Relaxed surfaces of MnCo5Ga2 (P4/mmm)

Miller indices refer to the conventional cell with roughly a = 4.0 Å, c = 5.8 Å. A slab's termination, or an adsorbate's site, needn't be the most stable one. Unless it was free, the lattice is the bulk crystal's, which may come from another functional.

A (112) slab (25 Co, 10 Ga and 5 Mn atoms, net moment 50.1 μB), relaxed in RPBE:
40
Lattice="5.7053 0 0 0 8.2569 0 0 0 22.5761" pbc="T T F"
Ga 0 0.099 6.905
Ga 2.853 4.231 7.047
Mn 0 4.284 7.115
Co 1.454 2.126 7.225
Co 4.252 2.126 7.225
Co 2.853 0.16 7.266
Co 1.476 6.371 7.314
Co 4.229 6.371 7.314
Co 1.384 0.245 9.192
Co 4.321 0.245 9.192
Ga 0 2.341 9.226
Mn 2.853 2.329 9.22
Co 1.437 4.424 9.241
Co 4.269 4.424 9.241
Co 0 6.457 9.178
Ga 2.853 6.469 9.321
Mn 0 0.372 11.288
Ga 2.853 0.372 11.288
Co 1.415 2.46 11.286
Co 4.291 2.46 11.286
Ga 0 4.501 11.288
Co 2.853 4.501 11.288
Co 1.415 6.542 11.29
Co 4.291 6.542 11.29
Ga 2.853 2.533 13.256
Co 1.437 4.578 13.336
Co 4.269 4.578 13.336
Co 1.384 0.5 13.384
Co 4.321 0.5 13.384
Co 0 2.545 13.398
Ga 0 6.661 13.35
Mn 2.853 6.673 13.356
Co 2.853 0.585 15.31
Co 1.476 2.631 15.263
Co 4.229 2.631 15.263
Co 1.454 6.875 15.351
Co 4.252 6.875 15.351
Mn 0 4.718 15.461
Ga 2.853 4.771 15.529
Ga 0 0.646 15.671

A (112) slab with H added as an adsorbate (50 Co, 20 Ga, 1 H and 10 Mn atoms, net moment 99.8 μB), relaxed in RPBE with the first 48 atoms held:
81
Lattice="5.7053 8.2569 0 -5.7053 8.2569 0 0 0 22.5761" pbc="T T F"
Ga 0 0.099 5.655
Ga 0 8.356 5.655
Ga -2.853 4.231 5.797
Ga 2.853 4.231 5.797
Mn 0 4.284 5.865
Mn 0 12.541 5.865
Co -1.454 2.126 5.975
Co 1.454 2.126 5.975
Co -2.853 8.417 6.016
Co 2.853 8.417 6.016
Co -1.454 10.383 5.975
Co 1.454 10.383 5.975
Co -4.229 6.371 6.064
Co -1.476 6.371 6.064
Co 1.476 6.371 6.064
Co 4.229 6.371 6.064
Co 0 6.457 7.928
Co -4.321 8.502 7.942
Co -1.384 8.502 7.942
Co 1.384 8.502 7.942
Co 4.321 8.502 7.942
Co 0 14.714 7.928
Ga 0 2.341 7.976
Co -1.437 4.424 7.991
Co 1.437 4.424 7.991
Mn -2.853 10.586 7.97
Ga 0 10.598 7.976
Mn 2.853 10.586 7.97
Co -1.437 12.681 7.991
Co 1.437 12.681 7.991
Ga -2.853 6.469 8.071
Ga 2.853 6.469 8.071
Mn 0 0.372 10.038
Co -1.415 2.46 10.036
Co 1.415 2.46 10.036
Co -2.853 4.501 10.038
Ga 0 4.501 10.038
Co 2.853 4.501 10.038
Co -4.291 6.542 10.04
Co -1.415 6.542 10.04
Co 1.415 6.542 10.04
Co 4.291 6.542 10.04
Ga -2.853 8.629 10.038
Mn 0 8.629 10.038
Ga 2.853 8.629 10.038
Co -1.415 10.717 10.036
Co 1.415 10.717 10.036
Ga 0 12.758 10.038
Ga -2.854 10.787 11.999
Ga 2.854 10.787 11.999
Co 0 2.534 12.148
Co -1.431 4.57 12.084
Co 1.431 4.57 12.084
Mn -2.837 6.672 12.116
Ga 0 6.663 12.09
Mn 2.837 6.672 12.116
Co -4.316 8.746 12.134
Co 4.316 8.746 12.134
Co -1.38 8.76 12.131
Co 1.38 8.76 12.131
Co 0 10.818 12.149
Co -1.444 12.841 12.089
Co 1.444 12.841 12.089
Ga 0 14.916 12.109
Co -1.475 2.613 14.005
Co 1.475 2.613 14.005
Co -1.496 10.906 14.008
Co 1.496 10.906 14.008
Co -4.227 6.87 14.104
Co -1.411 6.861 14.139
Co 1.411 6.861 14.139
Co 4.227 6.87 14.104
Co -2.836 8.832 14.055
Co 2.836 8.832 14.055
Mn 0 4.688 14.22
Mn 0 12.983 14.217
Ga -2.831 4.772 14.288
Ga 2.831 4.772 14.288
Ga 0 0.624 14.413
Ga 0 8.957 14.359
H 0 6.376 15.045

A (112) slab with H added as an adsorbate (50 Co, 20 Ga, 1 H and 10 Mn atoms, net moment 100.1 μB), relaxed in RPBE with the first 48 atoms held:
81
Lattice="5.7053 8.2569 0 -5.7053 8.2569 0 0 0 22.5761" pbc="T T F"
Ga 0 0.099 5.655
Ga 0 8.356 5.655
Ga -2.853 4.231 5.797
Ga 2.853 4.231 5.797
Mn 0 4.284 5.865
Mn 0 12.541 5.865
Co -1.454 2.126 5.975
Co 1.454 2.126 5.975
Co -2.853 8.417 6.016
Co 2.853 8.417 6.016
Co -1.454 10.383 5.975
Co 1.454 10.383 5.975
Co -4.229 6.371 6.064
Co -1.476 6.371 6.064
Co 1.476 6.371 6.064
Co 4.229 6.371 6.064
Co 0 6.457 7.928
Co -4.321 8.502 7.942
Co -1.384 8.502 7.942
Co 1.384 8.502 7.942
Co 4.321 8.502 7.942
Co 0 14.714 7.928
Ga 0 2.341 7.976
Co -1.437 4.424 7.991
Co 1.437 4.424 7.991
Mn -2.853 10.586 7.97
Ga 0 10.598 7.976
Mn 2.853 10.586 7.97
Co -1.437 12.681 7.991
Co 1.437 12.681 7.991
Ga -2.853 6.469 8.071
Ga 2.853 6.469 8.071
Mn 0 0.372 10.038
Co -1.415 2.46 10.036
Co 1.415 2.46 10.036
Co -2.853 4.501 10.038
Ga 0 4.501 10.038
Co 2.853 4.501 10.038
Co -4.291 6.542 10.04
Co -1.415 6.542 10.04
Co 1.415 6.542 10.04
Co 4.291 6.542 10.04
Ga -2.853 8.629 10.038
Mn 0 8.629 10.038
Ga 2.853 8.629 10.038
Co -1.415 10.717 10.036
Co 1.415 10.717 10.036
Ga 0 12.758 10.038
Ga -2.853 10.795 12.011
Ga 2.853 10.792 12.004
Co -1.437 4.576 12.084
Co 1.438 4.58 12.089
Mn -2.853 6.673 12.107
Ga -0.001 6.662 12.091
Mn 2.853 6.684 12.107
Co -4.311 8.753 12.135
Co -1.394 8.753 12.135
Co 1.379 8.765 12.135
Co 4.326 8.765 12.135
Co -1.438 12.837 12.089
Co 1.437 12.833 12.084
Ga 0.001 14.919 12.091
Co 0.014 2.545 12.161
Co -0.014 10.801 12.161
Co -1.479 2.64 14.012
Co 1.479 10.897 14.012
Co 1.51 2.664 14.051
Co -4.257 6.883 14.093
Co -1.449 6.883 14.093
Co 1.428 6.903 14.097
Co 4.278 6.903 14.097
Co -2.853 8.827 14.112
Co 2.853 8.849 14.06
Co -1.51 10.921 14.051
Mn -0.002 4.721 14.205
Mn 0.002 12.978 14.205
Ga -2.853 4.781 14.277
Ga 2.853 4.832 14.251
Ga 0.017 0.679 14.407
Ga -0.017 8.936 14.407
H -2.853 10.345 15.017

A (112) slab with H added as an adsorbate (50 Co, 20 Ga, 1 H and 10 Mn atoms, net moment 99.3 μB), relaxed in RPBE with the first 48 atoms held:
81
Lattice="5.7053 8.2569 0 -5.7053 8.2569 0 0 0 22.5761" pbc="T T F"
Ga 0 0.099 5.655
Ga 0 8.356 5.655
Ga -2.853 4.231 5.797
Ga 2.853 4.231 5.797
Mn 0 4.284 5.865
Mn 0 12.541 5.865
Co -1.454 2.126 5.975
Co 1.454 2.126 5.975
Co -2.853 8.417 6.016
Co 2.853 8.417 6.016
Co -1.454 10.383 5.975
Co 1.454 10.383 5.975
Co -4.229 6.371 6.064
Co -1.476 6.371 6.064
Co 1.476 6.371 6.064
Co 4.229 6.371 6.064
Co 0 6.457 7.928
Co -4.321 8.502 7.942
Co -1.384 8.502 7.942
Co 1.384 8.502 7.942
Co 4.321 8.502 7.942
Co 0 14.714 7.928
Ga 0 2.341 7.976
Co -1.437 4.424 7.991
Co 1.437 4.424 7.991
Mn -2.853 10.586 7.97
Ga 0 10.598 7.976
Mn 2.853 10.586 7.97
Co -1.437 12.681 7.991
Co 1.437 12.681 7.991
Ga -2.853 6.469 8.071
Ga 2.853 6.469 8.071
Mn 0 0.372 10.038
Co -1.415 2.46 10.036
Co 1.415 2.46 10.036
Co -2.853 4.501 10.038
Ga 0 4.501 10.038
Co 2.853 4.501 10.038
Co -4.291 6.542 10.04
Co -1.415 6.542 10.04
Co 1.415 6.542 10.04
Co 4.291 6.542 10.04
Ga -2.853 8.629 10.038
Mn 0 8.629 10.038
Ga 2.853 8.629 10.038
Co -1.415 10.717 10.036
Co 1.415 10.717 10.036
Ga 0 12.758 10.038
Ga -2.853 10.777 12.009
Ga 2.853 10.777 12.015
Co 0 2.529 12.137
Co -1.437 4.568 12.092
Co 1.435 4.566 12.082
Ga -0.009 6.648 12.108
Mn -2.853 6.659 12.091
Mn 2.853 6.656 12.106
Co -4.315 8.742 12.13
Co -1.391 8.742 12.13
Co 1.385 8.739 12.13
Co 4.32 8.739 12.13
Co 0 10.785 12.137
Co -1.435 12.823 12.082
Co 1.437 12.825 12.092
Ga 0.009 14.905 12.108
Co -1.446 2.557 14.012
Co 1.466 2.588 14.007
Co -1.466 10.845 14.007
Co 1.446 10.814 14.012
Co -4.221 6.782 14.115
Co -1.485 6.782 14.115
Co 1.451 6.821 14.097
Co 4.254 6.821 14.097
Co -2.853 8.84 14.087
Co 2.853 8.787 14.055
Mn -0.002 4.676 14.208
Mn 0.002 12.933 14.208
Ga -2.853 4.659 14.264
Ga 2.853 4.724 14.265
Ga 0.026 0.564 14.404
Ga -0.026 8.821 14.404
H -2.853 7.345 15.007

A (112) slab with S added as an adsorbate (50 Co, 20 Ga, 10 Mn and 1 S atoms, net moment 99.8 μB), relaxed in RPBE with the first 48 atoms held:
81
Lattice="5.7053 8.2569 0 -5.7053 8.2569 0 0 0 22.5761" pbc="T T F"
Ga 0 0.099 5.655
Ga 0 8.356 5.655
Ga -2.853 4.231 5.797
Ga 2.853 4.231 5.797
Mn 0 4.284 5.865
Mn 0 12.541 5.865
Co -1.454 2.126 5.975
Co 1.454 2.126 5.975
Co -2.853 8.417 6.016
Co 2.853 8.417 6.016
Co -1.454 10.383 5.975
Co 1.454 10.383 5.975
Co -4.229 6.371 6.064
Co -1.476 6.371 6.064
Co 1.476 6.371 6.064
Co 4.229 6.371 6.064
Co 0 6.457 7.928
Co -4.321 8.502 7.942
Co -1.384 8.502 7.942
Co 1.384 8.502 7.942
Co 4.321 8.502 7.942
Co 0 14.714 7.928
Ga 0 2.341 7.976
Co -1.437 4.424 7.991
Co 1.437 4.424 7.991
Mn -2.853 10.586 7.97
Ga 0 10.598 7.976
Mn 2.853 10.586 7.97
Co -1.437 12.681 7.991
Co 1.437 12.681 7.991
Ga -2.853 6.469 8.071
Ga 2.853 6.469 8.071
Mn 0 0.372 10.038
Co -1.415 2.46 10.036
Co 1.415 2.46 10.036
Co -2.853 4.501 10.038
Ga 0 4.501 10.038
Co 2.853 4.501 10.038
Co -4.291 6.542 10.04
Co -1.415 6.542 10.04
Co 1.415 6.542 10.04
Co 4.291 6.542 10.04
Ga -2.853 8.629 10.038
Mn 0 8.629 10.038
Ga 2.853 8.629 10.038
Co -1.415 10.717 10.036
Co 1.415 10.717 10.036
Ga 0 12.758 10.038
Ga -2.845 10.793 12.004
Ga 2.845 10.793 12.004
Co 0 2.561 12.139
Co -1.441 4.587 12.078
Co 1.441 4.587 12.078
Mn -2.861 6.677 12.104
Ga 0 6.661 12.105
Mn 2.861 6.677 12.104
Co -4.324 8.763 12.134
Co -1.381 8.752 12.124
Co 1.381 8.752 12.124
Co 4.324 8.763 12.134
Co 0 10.809 12.142
Co -1.425 12.843 12.094
Co 1.425 12.843 12.094
Ga 0 14.926 12.133
Co -1.485 2.637 14.003
Co 1.485 2.637 14.003
Co -2.846 8.846 14.05
Co 2.846 8.846 14.05
Co -1.453 10.886 14.012
Co 1.453 10.886 14.012
Co -1.472 6.867 14.097
Co 1.472 6.867 14.097
Mn 0 4.721 14.207
Co -4.227 6.868 14.189
Co 4.227 6.868 14.189
Ga -2.841 4.75 14.26
Ga 2.841 4.75 14.26
Mn 0 12.963 14.292
Ga 0 0.699 14.354
Ga 0 8.878 14.409
S 0 14.701 15.811

A (112) slab with S added as an adsorbate (50 Co, 20 Ga, 10 Mn and 1 S atoms, net moment 98.9 μB), relaxed in RPBE with the first 48 atoms held:
81
Lattice="5.7053 8.2569 0 -5.7053 8.2569 0 0 0 22.5761" pbc="T T F"
Ga 0 0.099 5.655
Ga 0 8.356 5.655
Ga -2.853 4.231 5.797
Ga 2.853 4.231 5.797
Mn 0 4.284 5.865
Mn 0 12.541 5.865
Co -1.454 2.126 5.975
Co 1.454 2.126 5.975
Co -2.853 8.417 6.016
Co 2.853 8.417 6.016
Co -1.454 10.383 5.975
Co 1.454 10.383 5.975
Co -4.229 6.371 6.064
Co -1.476 6.371 6.064
Co 1.476 6.371 6.064
Co 4.229 6.371 6.064
Co 0 6.457 7.928
Co -4.321 8.502 7.942
Co -1.384 8.502 7.942
Co 1.384 8.502 7.942
Co 4.321 8.502 7.942
Co 0 14.714 7.928
Ga 0 2.341 7.976
Co -1.437 4.424 7.991
Co 1.437 4.424 7.991
Mn -2.853 10.586 7.97
Ga 0 10.598 7.976
Mn 2.853 10.586 7.97
Co -1.437 12.681 7.991
Co 1.437 12.681 7.991
Ga -2.853 6.469 8.071
Ga 2.853 6.469 8.071
Mn 0 0.372 10.038
Co -1.415 2.46 10.036
Co 1.415 2.46 10.036
Co -2.853 4.501 10.038
Ga 0 4.501 10.038
Co 2.853 4.501 10.038
Co -4.291 6.542 10.04
Co -1.415 6.542 10.04
Co 1.415 6.542 10.04
Co 4.291 6.542 10.04
Ga -2.853 8.629 10.038
Mn 0 8.629 10.038
Ga 2.853 8.629 10.038
Co -1.415 10.717 10.036
Co 1.415 10.717 10.036
Ga 0 12.758 10.038
Ga -2.853 10.77 12.012
Ga 2.853 10.789 12.004
Co 0.001 2.53 12.137
Co -1.43 4.579 12.09
Co 1.436 4.567 12.085
Mn -2.853 6.659 12.092
Ga 0.003 6.658 12.091
Mn 2.853 6.659 12.099
Co 1.394 8.747 12.124
Co 4.312 8.747 12.124
Co -0.001 10.787 12.137
Co -1.436 12.824 12.085
Co 1.43 12.836 12.09
Ga -0.003 14.914 12.091
Co -4.299 8.74 12.16
Co -1.406 8.74 12.16
Co -1.465 2.589 14.006
Co 1.472 2.598 14.013
Co 1.465 10.846 14.006
Co -1.472 10.855 14.013
Co -4.267 6.788 14.132
Co -1.439 6.788 14.132
Co 1.456 6.83 14.091
Co 4.25 6.83 14.091
Co 2.853 8.8 14.055
Mn 0.003 4.684 14.217
Co -2.853 8.88 14.168
Mn -0.003 12.941 14.217
Ga -2.853 4.666 14.258
Ga 2.853 4.735 14.263
Ga -0.025 0.602 14.37
Ga 0.025 8.859 14.37
S -2.853 7.282 15.712

A (112) slab with S added as an adsorbate (50 Co, 20 Ga, 10 Mn and 1 S atoms, net moment 99 μB), relaxed in RPBE with the first 48 atoms held:
81
Lattice="5.7053 8.2569 0 -5.7053 8.2569 0 0 0 22.5761" pbc="T T F"
Ga 0 0.099 5.655
Ga 0 8.356 5.655
Ga -2.853 4.231 5.797
Ga 2.853 4.231 5.797
Mn 0 4.284 5.865
Mn 0 12.541 5.865
Co -1.454 2.126 5.975
Co 1.454 2.126 5.975
Co -2.853 8.417 6.016
Co 2.853 8.417 6.016
Co -1.454 10.383 5.975
Co 1.454 10.383 5.975
Co -4.229 6.371 6.064
Co -1.476 6.371 6.064
Co 1.476 6.371 6.064
Co 4.229 6.371 6.064
Co 0 6.457 7.928
Co -4.321 8.502 7.942
Co -1.384 8.502 7.942
Co 1.384 8.502 7.942
Co 4.321 8.502 7.942
Co 0 14.714 7.928
Ga 0 2.341 7.976
Co -1.437 4.424 7.991
Co 1.437 4.424 7.991
Mn -2.853 10.586 7.97
Ga 0 10.598 7.976
Mn 2.853 10.586 7.97
Co -1.437 12.681 7.991
Co 1.437 12.681 7.991
Ga -2.853 6.469 8.071
Ga 2.853 6.469 8.071
Mn 0 0.372 10.038
Co -1.415 2.46 10.036
Co 1.415 2.46 10.036
Co -2.853 4.501 10.038
Ga 0 4.501 10.038
Co 2.853 4.501 10.038
Co -4.291 6.542 10.04
Co -1.415 6.542 10.04
Co 1.415 6.542 10.04
Co 4.291 6.542 10.04
Ga -2.853 8.629 10.038
Mn 0 8.629 10.038
Ga 2.853 8.629 10.038
Co -1.415 10.717 10.036
Co 1.415 10.717 10.036
Ga 0 12.758 10.038
Ga -2.87 10.783 12.028
Ga 2.87 10.783 12.028
Co 0 2.521 12.088
Co -1.419 4.559 12.102
Co 1.419 4.559 12.102
Mn -2.847 6.655 12.094
Ga 0 6.65 12.096
Mn 2.847 6.655 12.094
Co -4.315 8.745 12.137
Co -1.388 8.749 12.13
Co 1.388 8.749 12.13
Co 4.315 8.745 12.137
Co 0 10.788 12.149
Co -1.437 12.821 12.079
Co 1.437 12.821 12.079
Ga 0 14.903 12.102
Co -1.479 10.863 14.018
Co 1.479 10.863 14.018
Co -1.427 2.592 14.096
Co 1.427 2.592 14.096
Co -4.218 6.828 14.095
Co 4.218 6.828 14.095
Co -1.45 6.853 14.089
Co 1.45 6.853 14.089
Co -2.858 8.824 14.071
Co 2.858 8.824 14.071
Mn 0 4.756 14.225
Mn 0 12.953 14.201
Ga -2.859 4.746 14.25
Ga 2.859 4.746 14.25
Ga 0 0.517 14.376
Ga 0 8.879 14.398
S -0.001 3.065 15.733

A (112) slab (50 Co, 20 Ga and 10 Mn atoms, net moment 100.2 μB), relaxed in RPBE with the first 48 atoms held:
80
Lattice="5.7053 8.2569 0 -5.7053 8.2569 0 0 0 22.5761" pbc="T T F"
Ga 0 0.099 5.655
Ga 0 8.356 5.655
Ga -2.853 4.231 5.797
Ga 2.853 4.231 5.797
Mn 0 4.284 5.865
Mn 0 12.541 5.865
Co -1.454 2.126 5.975
Co 1.454 2.126 5.975
Co -2.853 8.417 6.016
Co 2.853 8.417 6.016
Co -1.454 10.383 5.975
Co 1.454 10.383 5.975
Co -4.229 6.371 6.064
Co -1.476 6.371 6.064
Co 1.476 6.371 6.064
Co 4.229 6.371 6.064
Co 0 6.457 7.928
Co -4.321 8.502 7.942
Co -1.384 8.502 7.942
Co 1.384 8.502 7.942
Co 4.321 8.502 7.942
Co 0 14.714 7.928
Ga 0 2.341 7.976
Co -1.437 4.424 7.991
Co 1.437 4.424 7.991
Mn -2.853 10.586 7.97
Ga 0 10.598 7.976
Mn 2.853 10.586 7.97
Co -1.437 12.681 7.991
Co 1.437 12.681 7.991
Ga -2.853 6.469 8.071
Ga 2.853 6.469 8.071
Mn 0 0.372 10.038
Co -1.415 2.46 10.036
Co 1.415 2.46 10.036
Co -2.853 4.501 10.038
Ga 0 4.501 10.038
Co 2.853 4.501 10.038
Co -4.291 6.542 10.04
Co -1.415 6.542 10.04
Co 1.415 6.542 10.04
Co 4.291 6.542 10.04
Ga -2.853 8.629 10.038
Mn 0 8.629 10.038
Ga 2.853 8.629 10.038
Co -1.415 10.717 10.036
Co 1.415 10.717 10.036
Ga 0 12.758 10.038
Ga -2.852 10.792 12.006
Ga 2.852 10.792 12.006
Co 0 2.549 12.149
Co -1.438 4.58 12.085
Co 1.438 4.58 12.085
Mn -2.852 6.676 12.106
Ga 0 6.662 12.1
Mn 2.852 6.676 12.106
Co -4.322 8.758 12.135
Co -1.383 8.759 12.134
Co 1.383 8.759 12.134
Co 4.322 8.758 12.135
Co 0 10.806 12.149
Co -1.437 12.838 12.086
Co 1.437 12.838 12.086
Ga 0 14.92 12.102
Co -1.478 2.634 14.011
Co 1.478 2.634 14.011
Co -1.476 10.89 14.014
Co 1.476 10.89 14.014
Co -4.249 6.878 14.1
Co -1.454 6.877 14.1
Co 1.454 6.877 14.1
Co 4.249 6.878 14.1
Co -2.852 8.845 14.058
Co 2.852 8.845 14.058
Mn 0 4.721 14.209
Mn 0 12.978 14.21
Ga -2.852 4.773 14.279
Ga 2.852 4.773 14.279
Ga 0 0.649 14.419
Ga 0 8.905 14.423
